Relaxed crystal structures

Ta4Al2C (Fd-3m), relaxed in r2SCAN:
{"group": "Fd-3m", "origin": 2, "cell": {"a": 11.908}, "sites": [["Ta", "16c", 0, 0, 0], ["Ta", "48f", 0.4321, 0.125, 0.125], ["Al", "32e", 0.2156, 0.2156, 0.2156], ["C", "16d", 0.5, 0.5, 0.5]]}
